Relaxed surfaces of BaPdGe2 (Cmcm)

Miller indices refer to the conventional cell with roughly a = 4.5 Å, b = 18.3 Å, c = 4.4 Å. A slab's termination, or an adsorbate's site, needn't be the most stable one. Unless it was free, the lattice is the bulk crystal's, which may come from another functional.

A (110) slab (6 Ba, 12 Ge and 6 Pd atoms), relaxed in r2SCAN:
24
Lattice="4.3448 0 0 0 9.4666 0 0 0 28.5619" pbc="T T F"
Ba 1.086 7.382 7.988
Ge 3.259 4.965 8.752
Pd 1.086 3.758 9.113
Ge 1.086 1.218 9.258
Ge 3.259 9.327 9.75
Pd 3.259 6.871 10.562
Ge 1.086 5.622 10.885
Ba 3.259 2.996 11.521
Ba 1.086 8.75 12.459
Ge 3.259 6.234 13.168
Pd 1.086 4.968 13.412
Ge 1.086 2.497 14.16
Ge 3.259 1.053 14.402
Pd 3.259 8.048 15.15
Ge 1.086 6.782 15.394
Ba 3.259 4.266 16.103
Ba 1.086 0.553 17.041
Ge 3.259 7.394 17.677
Pd 1.086 6.145 18
Ge 1.086 3.689 18.812
Ge 3.259 2.332 19.304
Pd 3.259 9.258 19.449
Ge 1.086 8.051 19.81
Ba 3.259 5.634 20.574

A (131) slab (8 Ba, 16 Ge and 8 Pd atoms), relaxed in r2SCAN:
32
Lattice="6.4247 0 0 1.1949 10.3472 0 0 0 25.9604" pbc="T T F"
Ba 2.525 5.917 8.415
Pd 5.831 4.915 8.495
Ge 7.199 8.974 8.536
Ba 3.955 10.32 8.706
Ge 4.57 2.848 8.919
Ge 0.934 2.894 8.878
Ge 5.634 7.267 9.178
Pd 6.014 0.886 9.501
Pd 2.789 3.38 10.663
Ge 4.097 7.784 11.118
Ge 1.251 1.485 11.398
Ge 4.546 1.476 11.435
Ba 5.966 4.619 11.547
Ge 2.725 5.675 11.894
Ba 7.385 8.778 11.912
Pd 4.166 10.098 12.442
Pd 6.293 1.686 13.518
Ba 3.075 3.007 14.048
Ge 1.31 6.11 14.066
Ba 4.494 7.165 14.414
Ge 5.913 10.308 14.525
Ge 2.783 10.299 14.563
Ge 6.362 4 14.842
Pd 1.246 8.404 15.298
Pd 3.25 0.551 16.46
Ge 4.825 4.517 16.783
Ge 5.889 8.936 17.042
Ge 3.1 8.89 17.082
Ba 6.504 1.465 17.254
Ge 3.261 2.81 17.424
Ba 1.51 5.867 17.545
Pd 4.629 6.869 17.466

A (150) slab (8 Ba, 16 Ge and 8 Pd atoms), relaxed in r2SCAN:
32
Lattice="4.3448 0 0 0 14.9671 0 0 0 25.9488" pbc="T T F"
Ge 1.086 6.052 8.08
Ge 3.259 12.32 8.117
Ba 3.259 8.726 8.328
Ba 1.086 2.5 8.672
Pd 3.259 14.769 8.692
Ge 3.259 5.135 9.131
Pd 1.086 11.465 9.056
Ge 1.086 14.003 9.435
Ge 1.086 9.708 10.819
Ge 3.259 1.028 10.907
Pd 3.259 3.604 11.23
Ba 1.086 6.248 11.589
Ba 3.259 12.433 11.607
Pd 1.086 0.174 11.865
Ge 3.259 8.876 11.975
Ge 1.086 2.805 12.243
Ge 3.259 4.677 13.706
Ge 1.086 13.573 13.974
Pd 3.259 7.308 14.084
Ba 1.086 10.016 14.342
Ba 3.259 1.233 14.36
Pd 1.086 3.878 14.719
Ge 1.086 6.454 15.042
Ge 3.259 12.741 15.13
Ge 3.259 8.446 16.514
Ge 1.086 2.347 16.818
Pd 3.259 10.984 16.893
Ba 3.259 4.982 17.277
Pd 1.086 7.68 17.256
Ba 1.086 13.723 17.62
Ge 1.086 10.129 17.832
Ge 3.259 1.43 17.869
